Relaxed structures from a DFT study of an adlayer of atomic Br on Si-terminated HfSi(210) (axes b < c < a)

They can include metastable forms and reference structures, such as a clean host or a free molecule. Learned potentials proposed many of the starting structures, and made any amorphous part.

A slab (BrHf24Si24), relaxed in rev-vdW-DF2 with the first 20 atoms held:
49
Lattice="11.48 0 0 -4.7718 9.3161 0 0 0 22.5" pbc="T T F"
Si 0.788 1.233 6
Si 4.815 4.577 6
Si -1.598 5.891 6
Si 2.429 9.235 6
Hf 9.566 1.217 6.156
Hf 3.223 2.393 6.156
Hf 7.18 5.875 6.156
Hf 0.837 7.051 6.156
Hf 6.514 2.595 6.669
Hf 0.172 3.771 6.669
Hf 4.129 7.253 6.669
Hf -2.214 8.428 6.669
Si 4.923 0.411 6.825
Si 8.95 3.754 6.825
Si 2.537 5.069 6.825
Si 6.564 8.412 6.825
Si 2.329 3.303 8.543
Si 7.395 4.618 8.543
Si -0.057 7.961 8.543
Si 5.009 9.276 8.543
Hf 0.739 1.112 8.75
Hf 4.689 4.617 8.746
Hf -1.65 5.774 8.775
Hf 2.303 9.27 8.751
Hf 4.029 1.346 9.231
Hf 9.187 2.486 9.242
Hf 1.644 6 9.245
Hf 6.795 7.142 9.235
Si 6.459 2.527 9.347
Si 0.083 3.765 9.354
Si 4.065 7.186 9.354
Si -2.31 8.438 9.42
Hf 2.257 3.35 11.183
Hf 7.385 4.529 11.179
Hf -0.133 7.997 11.19
Hf 4.992 9.181 11.183
Si -0.146 2.078 11.311
Si 4.968 3.323 11.343
Si -2.525 6.741 11.368
Si 2.572 7.982 11.366
Hf 6.757 1.247 11.617
Hf -0.789 4.749 11.632
Hf 4.35 5.891 11.615
Hf 1.572 0.099 11.914
Si 4.041 1.213 12.022
Si 6.645 7.146 12.014
Si 9.06 2.535 12.055
Si 1.607 5.859 12.063
Br 1.377 0.298 14.429

A slab (BrHf24Si24), relaxed in rev-vdW-DF2 with the first 20 atoms held:
49
Lattice="11.48 0 0 -4.7718 9.3161 0 0 0 22.5" pbc="T T F"
Si 0.788 1.233 6
Si 4.815 4.577 6
Si -1.598 5.891 6
Si 2.429 9.235 6
Hf 9.566 1.217 6.156
Hf 3.223 2.393 6.156
Hf 7.18 5.875 6.156
Hf 0.837 7.051 6.156
Hf 6.514 2.595 6.669
Hf 0.172 3.771 6.669
Hf 4.129 7.253 6.669
Hf -2.214 8.428 6.669
Si 4.923 0.411 6.825
Si 8.95 3.754 6.825
Si 2.537 5.069 6.825
Si 6.564 8.412 6.825
Si 2.329 3.303 8.543
Si 7.395 4.618 8.543
Si -0.057 7.961 8.543
Si 5.009 9.276 8.543
Hf 2.304 9.285 8.738
Hf 0.728 1.114 8.773
Hf 4.688 4.606 8.759
Hf -1.651 5.778 8.754
Hf 4.03 1.336 9.244
Hf 9.175 2.483 9.241
Hf 1.643 5.99 9.218
Hf 6.794 7.146 9.249
Si 0.073 3.766 9.341
Si 4.07 7.188 9.341
Si 6.461 2.523 9.408
Si -2.316 8.425 9.351
Hf 2.237 3.341 11.182
Hf 7.337 4.577 11.179
Si 2.526 7.922 11.19
Hf -0.16 8.002 11.172
Hf 4.943 9.199 11.26
Si -0.157 2.098 11.399
Si 4.952 3.317 11.38
Si -2.549 6.755 11.356
Hf 1.584 0.1 11.627
Hf -0.777 4.788 11.608
Hf 4.354 5.903 11.617
Hf 6.783 1.21 11.779
Si 9.059 2.712 11.95
Si 3.991 1.197 12.064
Si 1.619 5.861 12.054
Si 6.635 7.224 12.064
Br 8.24 0.248 13.844

A slab (Br2Hf24Si24), relaxed in rev-vdW-DF2 with the first 20 atoms held:
50
Lattice="11.48 0 0 -4.7718 9.3161 0 0 0 22.5" pbc="T T F"
Si 0.788 1.233 6
Si 4.815 4.577 6
Si -1.598 5.891 6
Si 2.429 9.235 6
Hf 9.566 1.217 6.156
Hf 3.223 2.393 6.156
Hf 7.18 5.875 6.156
Hf 0.837 7.051 6.156
Hf 6.514 2.595 6.669
Hf 0.172 3.771 6.669
Hf 4.129 7.253 6.669
Hf -2.214 8.428 6.669
Si 4.923 0.411 6.825
Si 8.95 3.754 6.825
Si 2.537 5.069 6.825
Si 6.564 8.412 6.825
Si 2.329 3.303 8.543
Si 7.395 4.618 8.543
Si -0.057 7.961 8.543
Si 5.009 9.276 8.543
Hf -1.648 5.776 8.747
Hf 2.307 9.277 8.735
Hf 0.741 1.12 8.764
Hf 4.695 4.605 8.762
Hf 4.034 1.347 9.231
Hf 9.187 2.48 9.221
Hf 1.645 6.011 9.226
Hf 6.806 7.143 9.245
Si 4.081 7.184 9.348
Si 6.467 2.519 9.424
Si 0.076 3.789 9.413
Si -2.304 8.427 9.35
Hf 2.265 3.357 11.18
Hf 7.39 4.538 11.189
Hf -0.128 8.025 11.178
Hf 5.024 9.2 11.179
Si -0.123 2.102 11.348
Si -2.524 6.75 11.315
Si 2.59 7.987 11.296
Si 4.972 3.332 11.369
Hf 1.593 0.098 11.625
Hf 4.38 5.912 11.624
Hf 6.736 1.213 11.909
Hf -0.805 4.77 11.908
Si 3.948 1.235 12.02
Si 9.077 2.515 11.974
Si 1.662 5.899 12.015
Si 6.684 7.196 12.059
Br 6.779 0.962 14.418
Br -0.999 4.978 14.413

A slab (Br2Hf24Si24), relaxed in rev-vdW-DF2 with the first 20 atoms held:
50
Lattice="11.48 0 0 -4.7718 9.3161 0 0 0 22.5" pbc="T T F"
Si 0.788 1.233 6
Si 4.815 4.577 6
Si -1.598 5.891 6
Si 2.429 9.235 6
Hf 9.566 1.217 6.156
Hf 3.223 2.393 6.156
Hf 7.18 5.875 6.156
Hf 0.837 7.051 6.156
Hf 6.514 2.595 6.669
Hf 0.172 3.771 6.669
Hf 4.129 7.253 6.669
Hf -2.214 8.428 6.669
Si 4.923 0.411 6.825
Si 8.95 3.754 6.825
Si 2.537 5.069 6.825
Si 6.564 8.412 6.825
Si 2.329 3.303 8.543
Si 7.395 4.618 8.543
Si -0.057 7.961 8.543
Si 5.009 9.276 8.543
Hf 4.694 4.613 8.743
Hf 2.308 9.271 8.743
Hf 0.734 1.124 8.759
Hf -1.652 5.782 8.759
Hf 4.033 1.353 9.235
Hf 9.191 2.485 9.227
Hf 1.647 6.011 9.235
Hf 6.805 7.143 9.227
Si 6.46 2.524 9.342
Si 4.074 7.182 9.343
Si 0.082 3.789 9.419
Si -2.304 8.447 9.419
Hf 2.273 3.358 11.192
Hf 7.398 4.523 11.175
Hf -0.112 8.016 11.192
Hf 5.012 9.181 11.175
Si -0.129 2.085 11.317
Si -2.515 6.743 11.317
Si 4.981 3.331 11.355
Si 2.595 7.989 11.354
Hf 6.754 1.242 11.608
Hf 4.369 5.9 11.608
Hf 1.585 0.099 11.919
Hf -0.801 4.758 11.919
Si 4.043 1.228 12.023
Si 9.056 2.478 12.008
Si 1.657 5.886 12.023
Si 6.67 7.137 12.008
Br 1.416 0.251 14.425
Br -0.972 4.913 14.425

A slab (Br2Hf24Si24), relaxed in rev-vdW-DF2 with the first 20 atoms held:
50
Lattice="11.48 0 0 -4.7718 9.3161 0 0 0 22.5" pbc="T T F"
Si 0.788 1.233 6
Si 4.815 4.577 6
Si -1.598 5.891 6
Si 2.429 9.235 6
Hf 9.566 1.217 6.156
Hf 3.223 2.393 6.156
Hf 7.18 5.875 6.156
Hf 0.837 7.051 6.156
Hf 6.514 2.595 6.669
Hf 0.172 3.771 6.669
Hf 4.129 7.253 6.669
Hf -2.214 8.428 6.669
Si 4.923 0.411 6.825
Si 8.95 3.754 6.825
Si 2.537 5.069 6.825
Si 6.564 8.412 6.825
Si 2.329 3.303 8.543
Si 7.395 4.618 8.543
Si -0.057 7.961 8.543
Si 5.009 9.276 8.543
Hf 4.693 4.61 8.75
Hf 2.307 9.284 8.736
Hf 0.727 1.117 8.759
Hf -1.652 5.787 8.765
Hf 4.03 1.344 9.234
Hf 9.184 2.483 9.235
Hf 1.643 5.993 9.222
Hf 6.798 7.146 9.231
Si 0.077 3.773 9.342
Si 4.069 7.184 9.334
Si 6.467 2.524 9.397
Si -2.319 8.445 9.419
Hf 2.261 3.359 11.183
Hf 7.354 4.579 11.175
Si 2.537 7.922 11.191
Hf -0.142 8.007 11.179
Hf 4.954 9.191 11.248
Si -0.148 2.101 11.35
Si 4.975 3.324 11.362
Si -2.534 6.765 11.361
Hf -0.766 4.798 11.609
Hf 4.35 5.898 11.607
Hf 6.797 1.215 11.762
Hf 1.571 0.111 11.918
Si 9.084 2.714 11.936
Si 4.047 1.221 12.028
Si 6.633 7.175 12.014
Si 1.624 5.873 12.062
Br 8.328 0.265 13.797
Br 1.425 0.267 14.435

A slab (Br2Hf24Si24), relaxed in rev-vdW-DF2 with the first 20 atoms held:
50
Lattice="11.48 0 0 -4.7718 9.3161 0 0 0 22.5" pbc="T T F"
Si 0.788 1.233 6
Si 4.815 4.577 6
Si -1.598 5.891 6
Si 2.429 9.235 6
Hf 9.566 1.217 6.156
Hf 3.223 2.393 6.156
Hf 7.18 5.875 6.156
Hf 0.837 7.051 6.156
Hf 6.514 2.595 6.669
Hf 0.172 3.771 6.669
Hf 4.129 7.253 6.669
Hf -2.214 8.428 6.669
Si 4.923 0.411 6.825
Si 8.95 3.754 6.825
Si 2.537 5.069 6.825
Si 6.564 8.412 6.825
Si 2.329 3.303 8.543
Si 7.395 4.618 8.543
Si -0.057 7.961 8.543
Si 5.009 9.276 8.543
Hf -1.65 5.781 8.745
Hf 2.308 9.289 8.733
Hf 0.727 1.122 8.783
Hf 4.692 4.603 8.757
Hf 4.032 1.341 9.247
Hf 9.179 2.481 9.211
Hf 1.641 5.993 9.214
Hf 6.805 7.148 9.239
Si 4.078 7.185 9.329
Si 6.463 2.524 9.405
Si 0.072 3.785 9.415
Si -2.311 8.43 9.354
Hf 2.254 3.346 11.19
Hf 7.343 4.575 11.175
Si 2.548 7.926 11.176
Hf -0.138 8.018 11.174
Si -2.542 6.761 11.315
Hf 4.96 9.201 11.253
Si -0.144 2.106 11.397
Si 4.962 3.322 11.384
Hf 1.593 0.105 11.631
Hf 4.37 5.909 11.607
Hf 6.784 1.206 11.767
Si 9.052 2.676 11.891
Hf -0.793 4.804 11.902
Si 1.67 5.885 12.016
Si 3.999 1.208 12.068
Si 6.657 7.22 12.054
Br 8.296 0.262 13.809
Br -0.941 5.009 14.42

A slab (Br3Hf24Si24), relaxed in rev-vdW-DF2 with the first 20 atoms held:
51
Lattice="11.48 0 0 -4.7718 9.3161 0 0 0 22.5" pbc="T T F"
Si 0.788 1.233 6
Si 4.815 4.577 6
Si -1.598 5.891 6
Si 2.429 9.235 6
Hf 9.566 1.217 6.156
Hf 3.223 2.393 6.156
Hf 7.18 5.875 6.156
Hf 0.837 7.051 6.156
Hf 6.514 2.595 6.669
Hf 0.172 3.771 6.669
Hf 4.129 7.253 6.669
Hf -2.214 8.428 6.669
Si 4.923 0.411 6.825
Si 8.95 3.754 6.825
Si 2.537 5.069 6.825
Si 6.564 8.412 6.825
Si 2.329 3.303 8.543
Si 7.395 4.618 8.543
Si -0.057 7.961 8.543
Si 5.009 9.276 8.543
Hf 0.74 1.127 8.75
Hf 2.309 9.274 8.733
Hf 4.699 4.611 8.751
Hf -1.653 5.788 8.756
Hf 4.037 1.358 9.218
Hf 9.195 2.48 9.217
Hf 1.647 6.017 9.231
Hf 6.808 7.143 9.231
Si 4.08 7.183 9.344
Si 6.475 2.518 9.413
Si 0.08 3.797 9.412
Si -2.304 8.449 9.418
Hf 2.282 3.374 11.182
Hf 7.406 4.538 11.181
Hf -0.115 8.03 11.189
Hf 5.034 9.191 11.173
Si -0.116 2.103 11.304
Si 4.993 3.338 11.348
Si -2.511 6.757 11.317
Si 2.599 7.988 11.299
Hf 4.374 5.906 11.616
Hf 1.576 0.105 11.919
Hf 6.749 1.214 11.902
Hf -0.797 4.77 11.913
Si 3.988 1.264 11.975
Si 9.097 2.506 11.974
Si 1.661 5.909 12.019
Si 6.677 7.138 12.015
Br 1.425 0.241 14.421
Br 6.788 0.923 14.401
Br -0.989 4.987 14.407

A slab (Br3Hf24Si24), relaxed in rev-vdW-DF2 with the first 20 atoms held:
51
Lattice="11.48 0 0 -4.7718 9.3161 0 0 0 22.5" pbc="T T F"
Si 0.788 1.233 6
Si 4.815 4.577 6
Si -1.598 5.891 6
Si 2.429 9.235 6
Hf 9.566 1.217 6.156
Hf 3.223 2.393 6.156
Hf 7.18 5.875 6.156
Hf 0.837 7.051 6.156
Hf 6.514 2.595 6.669
Hf 0.172 3.771 6.669
Hf 4.129 7.253 6.669
Hf -2.214 8.428 6.669
Si 4.923 0.411 6.825
Si 8.95 3.754 6.825
Si 2.537 5.069 6.825
Si 6.564 8.412 6.825
Si 2.329 3.303 8.543
Si 7.395 4.618 8.543
Si -0.057 7.961 8.543
Si 5.009 9.276 8.543
Hf 4.697 4.609 8.738
Hf 2.314 9.274 8.744
Hf 0.726 1.123 8.757
Hf -1.646 5.79 8.755
Hf 4.032 1.351 9.229
Hf 9.188 2.481 9.237
Hf 1.647 5.996 9.21
Hf 6.804 7.143 9.217
Si 0.074 3.775 9.337
Si 6.474 2.523 9.395
Si 4.088 7.172 9.398
Si -2.319 8.454 9.412
Hf 2.253 3.371 11.179
Hf 7.374 4.587 11.177
Si 2.545 7.923 11.197
Hf -0.136 8.022 11.172
Si 4.976 3.333 11.315
Si -2.524 6.78 11.34
Hf 4.96 9.201 11.252
Si -0.144 2.109 11.358
Hf -0.779 4.8 11.595
Hf 6.796 1.222 11.76
Hf 1.577 0.124 11.909
Si 9.088 2.709 11.934
Hf 4.342 5.883 11.904
Si 4.052 1.246 12.024
Si 1.568 5.899 12.018
Si 6.672 7.2 11.973
Br 8.333 0.293 13.786
Br 1.426 0.291 14.419
Br 4.369 5.649 14.413

A slab (Br3Hf24Si24), relaxed in rev-vdW-DF2 with the first 20 atoms held:
51
Lattice="11.48 0 0 -4.7718 9.3161 0 0 0 22.5" pbc="T T F"
Si 0.788 1.233 6
Si 4.815 4.577 6
Si -1.598 5.891 6
Si 2.429 9.235 6
Hf 9.566 1.217 6.156
Hf 3.223 2.393 6.156
Hf 7.18 5.875 6.156
Hf 0.837 7.051 6.156
Hf 6.514 2.595 6.669
Hf 0.172 3.771 6.669
Hf 4.129 7.253 6.669
Hf -2.214 8.428 6.669
Si 4.923 0.411 6.825
Si 8.95 3.754 6.825
Si 2.537 5.069 6.825
Si 6.564 8.412 6.825
Si 2.329 3.303 8.543
Si 7.395 4.618 8.543
Si -0.057 7.961 8.543
Si 5.009 9.276 8.543
Hf 4.695 4.609 8.747
Hf 2.31 9.288 8.731
Hf 0.724 1.129 8.767
Hf -1.653 5.792 8.754
Hf 4.033 1.351 9.239
Hf 9.186 2.478 9.206
Hf 1.643 5.998 9.22
Hf 6.807 7.149 9.223
Si 4.075 7.183 9.323
Si 6.467 2.524 9.393
Si 0.076 3.792 9.413
Si -2.313 8.453 9.417
Hf 2.272 3.366 11.192
Hf 7.355 4.579 11.173
Si 2.556 7.931 11.18
Hf -0.126 8.025 11.182
Hf 4.969 9.191 11.239
Si -0.135 2.108 11.348
Si -2.529 6.769 11.314
Si 4.981 3.329 11.366
Hf 4.364 5.906 11.597
Hf 6.793 1.214 11.748
Hf 1.58 0.114 11.916
Si 9.069 2.681 11.88
Hf -0.784 4.809 11.903
Si 4.05 1.233 12.032
Si 1.67 5.898 12.024
Si 6.65 7.169 12.007
Br 8.38 0.308 13.769
Br 1.433 0.247 14.424
Br -0.928 4.986 14.413

A slab (Br3Hf24Si24), relaxed in rev-vdW-DF2 with the first 20 atoms held:
51
Lattice="11.48 0 0 -4.7718 9.3161 0 0 0 22.5" pbc="T T F"
Si 0.788 1.233 6
Si 4.815 4.577 6
Si -1.598 5.891 6
Si 2.429 9.235 6
Hf 9.566 1.217 6.156
Hf 3.223 2.393 6.156
Hf 7.18 5.875 6.156
Hf 0.837 7.051 6.156
Hf 6.514 2.595 6.669
Hf 0.172 3.771 6.669
Hf 4.129 7.253 6.669
Hf -2.214 8.428 6.669
Si 4.923 0.411 6.825
Si 8.95 3.754 6.825
Si 2.537 5.069 6.825
Si 6.564 8.412 6.825
Si 2.329 3.303 8.543
Si 7.395 4.618 8.543
Si -0.057 7.961 8.543
Si 5.009 9.276 8.543
Hf 4.698 4.604 8.746
Hf -1.643 5.777 8.739
Hf 2.314 9.27 8.742
Hf 0.743 1.126 8.759
Hf 4.035 1.353 9.225
Hf 9.194 2.48 9.226
Hf 1.649 6.015 9.211
Hf 6.81 7.139 9.239
Si -2.306 8.434 9.341
Si 6.475 2.52 9.42
Si 0.078 3.79 9.41
Si 4.096 7.176 9.414
Hf 2.264 3.37 11.177
Hf 7.413 4.543 11.19
Hf -0.118 8.043 11.172
Hf 5.034 9.212 11.184
Si -0.115 2.11 11.345
Si 4.977 3.334 11.312
Si -2.507 6.765 11.302
Si 2.603 8 11.3
Hf 1.604 0.109 11.617
Hf 6.741 1.227 11.915
Hf -0.811 4.772 11.908
Hf 4.372 5.889 11.914
Si 3.952 1.258 12.017
Si 9.088 2.511 11.977
Si 1.605 5.933 11.971
Si 6.728 7.225 12.017
Br 6.753 1.045 14.42
Br -0.986 4.941 14.411
Br 4.428 5.601 14.407

A slab (Br4Hf24Si24), relaxed in rev-vdW-DF2 with the first 20 atoms held:
52
Lattice="11.48 0 0 -4.7718 9.3161 0 0 0 22.5" pbc="T T F"
Si 0.788 1.233 6
Si 4.815 4.577 6
Si -1.598 5.891 6
Si 2.429 9.235 6
Hf 9.566 1.217 6.156
Hf 3.223 2.393 6.156
Hf 7.18 5.875 6.156
Hf 0.837 7.051 6.156
Hf 6.514 2.595 6.669
Hf 0.172 3.771 6.669
Hf 4.129 7.253 6.669
Hf -2.214 8.428 6.669
Si 4.923 0.411 6.825
Si 8.95 3.754 6.825
Si 2.537 5.069 6.825
Si 6.564 8.412 6.825
Si 2.329 3.303 8.543
Si 7.395 4.618 8.543
Si -0.057 7.961 8.543
Si 5.009 9.276 8.543
Hf 0.74 1.133 8.746
Hf 4.701 4.61 8.738
Hf -1.646 5.791 8.746
Hf 2.316 9.268 8.738
Hf 4.038 1.363 9.215
Hf 9.201 2.481 9.223
Hf 1.652 6.021 9.215
Hf 6.815 7.139 9.223
Si 6.481 2.519 9.411
Si 0.081 3.798 9.41
Si 4.095 7.177 9.411
Si -2.305 8.457 9.41
Hf 2.278 3.39 11.18
Hf 7.427 4.545 11.18
Hf -0.108 8.048 11.18
Hf 5.041 9.203 11.181
Si -0.11 2.114 11.302
Si 4.995 3.344 11.298
Si -2.496 6.772 11.302
Si 2.609 8.002 11.299
Hf 1.58 0.115 11.914
Hf 6.751 1.229 11.911
Hf -0.806 4.773 11.914
Hf 4.365 5.887 11.911
Si 3.99 1.285 11.974
Si 9.105 2.504 11.977
Si 1.604 5.943 11.974
Si 6.72 7.162 11.977
Br 1.414 0.283 14.409
Br 6.774 1.001 14.407
Br -0.97 4.938 14.409
Br 4.39 5.651 14.406

A slab (Br4Hf24Si24), relaxed in rev-vdW-DF2 with the first 20 atoms held:
52
Lattice="11.48 0 0 -4.7718 9.3161 0 0 0 22.5" pbc="T T F"
Si 0.788 1.233 6
Si 4.815 4.577 6
Si -1.598 5.891 6
Si 2.429 9.235 6
Hf 9.566 1.217 6.156
Hf 3.223 2.393 6.156
Hf 7.18 5.875 6.156
Hf 0.837 7.051 6.156
Hf 6.514 2.595 6.669
Hf 0.172 3.771 6.669
Hf 4.129 7.253 6.669
Hf -2.214 8.428 6.669
Si 4.923 0.411 6.825
Si 8.95 3.754 6.825
Si 2.537 5.069 6.825
Si 6.564 8.412 6.825
Si 2.329 3.303 8.543
Si 7.395 4.618 8.543
Si -0.057 7.961 8.543
Si 5.009 9.276 8.543
Hf 0.737 1.132 8.747
Hf 4.697 4.613 8.739
Hf 2.315 9.266 8.718
Hf -1.652 5.789 8.755
Hf 4.031 1.351 9.191
Hf 9.208 2.487 9.227
Hf 1.656 6.032 9.201
Hf 6.808 7.14 9.235
Si 6.486 2.503 9.39
Si 0.092 3.806 9.422
Si 4.091 7.178 9.388
Si -2.319 8.454 9.411
Si 5.046 3.289 11.207
Hf 7.425 4.537 11.178
Hf -0.128 8.062 11.164
Hf 5.045 9.203 11.181
Si -0.104 2.118 11.309
Hf 2.302 3.411 11.259
Si -2.513 6.77 11.313
Si 2.61 8.007 11.286
Hf 4.341 5.849 11.744
Hf 1.577 0.108 11.921
Hf 6.75 1.219 11.911
Si 4.004 1.264 11.947
Hf -0.818 4.767 11.934
Si 1.528 6.012 11.906
Si 9.101 2.498 11.981
Si 6.665 7.132 12.025
Br 3.474 4.424 13.833
Br 1.458 0.284 14.417
Br 6.775 0.992 14.411
Br -0.964 4.92 14.429

A slab (Br4Hf24Si24), relaxed in rev-vdW-DF2 with the first 20 atoms held:
52
Lattice="11.48 0 0 -4.7718 9.3161 0 0 0 22.5" pbc="T T F"
Si 0.788 1.233 6
Si 4.815 4.577 6
Si -1.598 5.891 6
Si 2.429 9.235 6
Hf 9.566 1.217 6.156
Hf 3.223 2.393 6.156
Hf 7.18 5.875 6.156
Hf 0.837 7.051 6.156
Hf 6.514 2.595 6.669
Hf 0.172 3.771 6.669
Hf 4.129 7.253 6.669
Hf -2.214 8.428 6.669
Si 4.923 0.411 6.825
Si 8.95 3.754 6.825
Si 2.537 5.069 6.825
Si 6.564 8.412 6.825
Si 2.329 3.303 8.543
Si 7.395 4.618 8.543
Si -0.057 7.961 8.543
Si 5.009 9.276 8.543
Hf 4.698 4.608 8.735
Hf -1.645 5.795 8.744
Hf 2.317 9.282 8.735
Hf 0.725 1.135 8.765
Hf 4.035 1.356 9.236
Hf 9.19 2.478 9.206
Hf 1.646 6.003 9.201
Hf 6.81 7.144 9.213
Si 6.473 2.524 9.391
Si 0.076 3.792 9.411
Si 4.093 7.174 9.386
Si -2.314 8.46 9.41
Hf 2.264 3.378 11.188
Hf 7.376 4.587 11.173
Si 2.562 7.936 11.18
Hf -0.121 8.043 11.175
Hf 4.975 9.204 11.242
Si -0.133 2.116 11.347
Si 4.983 3.337 11.317
Si -2.517 6.784 11.301
Hf 6.791 1.221 11.751
Hf 1.583 0.126 11.909
Si 9.069 2.673 11.878
Hf -0.799 4.807 11.9
Hf 4.35 5.891 11.898
Si 4.051 1.258 12.031
Si 1.603 5.929 11.974
Si 6.688 7.192 11.97
Br 8.373 0.315 13.766
Br 1.429 0.29 14.409
Br -0.91 4.925 14.409
Br 4.357 5.656 14.4

A slab (Br4Hf24Si24), relaxed in rev-vdW-DF2 with the first 20 atoms held:
52
Lattice="11.48 0 0 -4.7718 9.3161 0 0 0 22.5" pbc="T T F"
Si 0.788 1.233 6
Si 4.815 4.577 6
Si -1.598 5.891 6
Si 2.429 9.235 6
Hf 9.566 1.217 6.156
Hf 3.223 2.393 6.156
Hf 7.18 5.875 6.156
Hf 0.837 7.051 6.156
Hf 6.514 2.595 6.669
Hf 0.172 3.771 6.669
Hf 4.129 7.253 6.669
Hf -2.214 8.428 6.669
Si 4.923 0.411 6.825
Si 8.95 3.754 6.825
Si 2.537 5.069 6.825
Si 6.564 8.412 6.825
Si 2.329 3.303 8.543
Si 7.395 4.618 8.543
Si -0.057 7.961 8.543
Si 5.009 9.276 8.543
Hf -1.643 5.782 8.733
Hf 2.313 9.295 8.703
Hf 0.738 1.122 8.754
Hf 4.699 4.622 8.762
Hf 4.034 1.36 9.212
Hf 9.197 2.481 9.211
Hf 1.644 6.011 9.209
Hf 6.815 7.137 9.233
Si 6.471 2.527 9.408
Si 0.078 3.788 9.406
Si 4.085 7.178 9.37
Si -2.305 8.448 9.401
Si 2.522 8.011 11.145
Hf 2.271 3.398 11.181
Hf 7.426 4.535 11.177
Hf -0.132 8.064 11.181
Si -0.117 2.087 11.3
Si 4.982 3.375 11.34
Si -2.446 6.733 11.261
Hf 5.016 9.17 11.272
Hf 4.38 5.971 11.726
Hf 1.587 0.085 11.905
Hf 6.727 1.235 11.895
Hf -0.777 4.748 11.91
Si 3.969 1.3 11.968
Si 9.089 2.491 11.975
Si 1.642 5.951 12.003
Si 6.834 7.093 11.983
Br 4.518 7.792 13.755
Br 1.455 0.177 14.412
Br 6.628 1.101 14.401
Br -0.948 4.878 14.409

A slab (Br6Hf24Si24), relaxed in rev-vdW-DF2 with the first 20 atoms held:
54
Lattice="11.48 0 0 -4.7718 9.3161 0 0 0 22.5" pbc="T T F"
Si 0.788 1.233 6
Si 4.815 4.577 6
Si -1.598 5.891 6
Si 2.429 9.235 6
Hf 9.566 1.217 6.156
Hf 3.223 2.393 6.156
Hf 7.18 5.875 6.156
Hf 0.837 7.051 6.156
Hf 6.514 2.595 6.669
Hf 0.172 3.771 6.669
Hf 4.129 7.253 6.669
Hf -2.214 8.428 6.669
Si 4.923 0.411 6.825
Si 8.95 3.754 6.825
Si 2.537 5.069 6.825
Si 6.564 8.412 6.825
Si 2.329 3.303 8.543
Si 7.395 4.618 8.543
Si -0.057 7.961 8.543
Si 5.009 9.276 8.543
Hf 0.741 1.121 8.74
Hf 4.691 4.645 8.697
Hf -1.645 5.779 8.74
Hf 2.305 9.303 8.697
Hf 4.027 1.356 9.151
Hf 9.199 2.492 9.239
Hf 1.641 6.014 9.151
Hf 6.813 7.15 9.239
Si 6.473 2.513 9.383
Si 0.076 3.792 9.403
Si 4.087 7.171 9.383
Si -2.31 8.45 9.403
Si 4.945 3.342 11.071
Si 2.559 8 11.071
Si -0.071 2.08 11.262
Hf 2.257 3.455 11.255
Hf 7.394 4.531 11.3
Si -2.457 6.738 11.262
Hf -0.129 8.113 11.255
Hf 5.008 9.189 11.3
Hf 6.7 1.258 11.79
Hf 4.314 5.915 11.79
Hf 1.592 0.07 11.911
Si 3.919 1.37 11.865
Hf -0.794 4.728 11.911
Si 1.534 6.028 11.865
Si 9.178 2.432 11.989
Si 6.792 7.09 11.989
Br 6.931 3.232 13.732
Br 4.545 7.89 13.732
Br 3.333 4.317 13.792
Br 0.948 8.975 13.792
Br 1.514 0.17 14.411
Br -0.873 4.83 14.411

A slab (Br6Hf24Si24), relaxed in rev-vdW-DF2 with the first 20 atoms held:
54
Lattice="11.48 0 0 -4.7718 9.3161 0 0 0 22.5" pbc="T T F"
Si 0.788 1.233 6
Si 4.815 4.577 6
Si -1.598 5.891 6
Si 2.429 9.235 6
Hf 9.566 1.217 6.156
Hf 3.223 2.393 6.156
Hf 7.18 5.875 6.156
Hf 0.837 7.051 6.156
Hf 6.514 2.595 6.669
Hf 0.172 3.771 6.669
Hf 4.129 7.253 6.669
Hf -2.214 8.428 6.669
Si 4.923 0.411 6.825
Si 8.95 3.754 6.825
Si 2.537 5.069 6.825
Si 6.564 8.412 6.825
Si 2.329 3.303 8.543
Si 7.395 4.618 8.543
Si -0.057 7.961 8.543
Si 5.009 9.276 8.543
Hf 0.735 1.13 8.74
Hf 4.703 4.636 8.691
Hf -1.651 5.791 8.749
Hf 2.307 9.285 8.754
Hf 4.037 1.368 9.188
Hf 9.192 2.451 9.207
Hf 1.646 6.012 9.182
Hf 6.825 7.147 9.211
Si 6.482 2.513 9.416
Si 0.058 3.797 9.401
Si 4.1 7.176 9.386
Si -2.3 8.463 9.408
Si 4.902 3.381 11.123
Hf 2.249 3.451 11.157
Si 2.635 7.974 11.178
Hf 5.053 9.18 11.183
Si -0.054 2.117 11.27
Hf 7.362 4.56 11.305
Si -2.507 6.783 11.291
Hf -0.099 8.095 11.268
Hf 1.593 0.117 11.906
Hf 6.742 1.283 11.875
Si 3.919 1.418 11.914
Si 9.17 2.666 11.877
Hf -0.764 4.828 11.892
Hf 4.351 5.927 11.915
Si 1.629 5.954 11.938
Si 6.703 7.19 11.968
Br 9.007 0.857 13.63
Br 6.644 3.439 13.753
Br 0.83 8.948 13.799
Br 1.474 0.217 14.411
Br -0.901 4.908 14.398
Br 4.166 6.166 14.415
